Relaxed crystal structures

AgBi5Nb4O18 (Cm), relaxed in HSE06:
{"group": "Cm", "cell": {"a": 5.51, "b": 25.163, "c": 5.579, "beta": 91.25}, "sites": [["Ag", "2a", 0.0015, 0, -0.0034], ["Bi", "2a", 0.477, 0, 0.5409], ["Bi", "4b", 0.0404, 0.3001, 0.5799], ["Bi", "4b", 0.4807, 0.3002, 0.0815], ["Nb", "4b", -0.0009, 0.0826, 0.4855], ["Nb", "4b", 0.4999, 0.0841, 0.993], ["O", "2a", 0.0858, 0, 0.4441], ["O", "2a", 0.4515, 0, 0.9307], ["O", "4b", 0.0823, 0.3449, 0.9503], ["O", "4b", 0.2327, 0.0903, 0.1795], ["O", "4b", 0.2324, 0.4327, 0.2382], ["O", "4b", 0.2394, 0.2515, 0.2832], ["O", "4b", 0.2857, 0.2506, 0.7836], ["O", "4b", 0.2923, 0.4337, 0.7317], ["O", "4b", 0.3089, 0.0828, 0.6667], ["O", "4b", 0.4452, 0.3448, 0.4639]]}

PrBi2O4Br (P4/mmm), relaxed in HSE06:
{"group": "P4/mmm", "cell": {"a": 3.948, "c": 9.395}, "sites": [["Pr", "1a", 0, 0, 0], ["Bi", "2h", 0.5, 0.5, 0.2714], ["O", "4i", 0, 0.5, 0.1586], ["Br", "1b", 0, 0, 0.5]]}

ErBi2O4Cl (P4/mmm), relaxed in HSE06:
{"group": "P4/mmm", "cell": {"a": 3.833, "c": 8.983}, "sites": [["Er", "1a", 0, 0, 0], ["Bi", "2h", 0.5, 0.5, 0.2746], ["O", "4i", 0, 0.5, 0.1514], ["Cl", "1b", 0, 0, 0.5]]}

BiZrO4 (P-1), relaxed in HSE06:
{"group": "P-1", "cell": {"a": 5.362, "b": 7.724, "c": 7.711, "alpha": 95.85, "beta": 88.73, "gamma": 94.68}, "sites": [["Bi", "2i", 0.2231, 0.3325, 0.1846], ["Bi", "2i", 0.2484, 0.8682, 0.1445], ["Zr", "2i", 0.2615, 0.352, 0.679], ["Zr", "2i", 0.3041, 0.8404, 0.6086], ["O", "2i", -0.0014, 0.0992, 0.2185], ["O", "2i", 0.0636, 0.7935, 0.4012], ["O", "2i", 0.1173, 0.3062, 0.9272], ["O", "2i", 0.106, 0.5862, 0.6905], ["O", "2i", 0.4441, 0.0991, 0.6427], ["O", "2i", 0.4116, 0.3347, 0.4297], ["O", "2i", 0.4038, 0.5756, 0.1839], ["O", "2i", 0.5005, 0.8383, 0.8624]]}

Bi2GeO5 (Cmc21), relaxed in HSE06:
{"group": "Cmc2_1", "cell": {"a": 15.76, "b": 5.542, "c": 5.448}, "sites": [["Bi", "8b", 0.1688, 0.2135, 0], ["Ge", "4a", 0, 0.3143, 0.438], ["O", "4a", 0, 0.4244, 0.745], ["O", "8b", 0.0945, 0.1635, 0.3888], ["O", "8b", 0.2464, 0.0232, 0.7127]]}

Bi2TiO5 (Cmc21), relaxed in HSE06:
{"group": "Cmc2_1", "cell": {"a": 16.09, "b": 5.633, "c": 5.656}, "sites": [["Bi", "8b", 0.1689, 0.1951, 0], ["Ti", "4a", 0, 0.3063, 0.4274], ["O", "4a", 0, 0.4446, 0.7216], ["O", "8b", 0.0921, 0.1386, 0.3725], ["O", "8b", 0.2407, 0.0486, 0.6968]]}

CaPbBi4Nb4O18 (Cm), relaxed in HSE06:
{"group": "Cm", "cell": {"a": 5.533, "b": 25.061, "c": 5.6, "beta": 89.06}, "sites": [["Pb", "2a", 0.0101, 0, 0.0052], ["Ca", "2a", 0.5106, 0, 0.5174], ["Bi", "4b", 0.0494, 0.3008, 0.5838], ["Bi", "4b", 0.4837, 0.2999, 0.0816], ["Nb", "4b", 0.0114, 0.0824, 0.4891], ["Nb", "4b", 0.5065, 0.0821, 0.9916], ["O", "2a", 0.0752, 0, 0.4405], ["O", "2a", 0.4514, 0, 0.9402], ["O", "4b", 0.0821, 0.3462, 0.9538], ["O", "4b", 0.2164, 0.0867, 0.1757], ["O", "4b", 0.2154, 0.4358, 0.2397], ["O", "4b", 0.2355, 0.2511, 0.2814], ["O", "4b", 0.2878, 0.2515, 0.7835], ["O", "4b", 0.2688, 0.4341, 0.7218], ["O", "4b", 0.2807, 0.085, 0.6815], ["O", "4b", 0.4354, 0.3454, 0.4531]]}
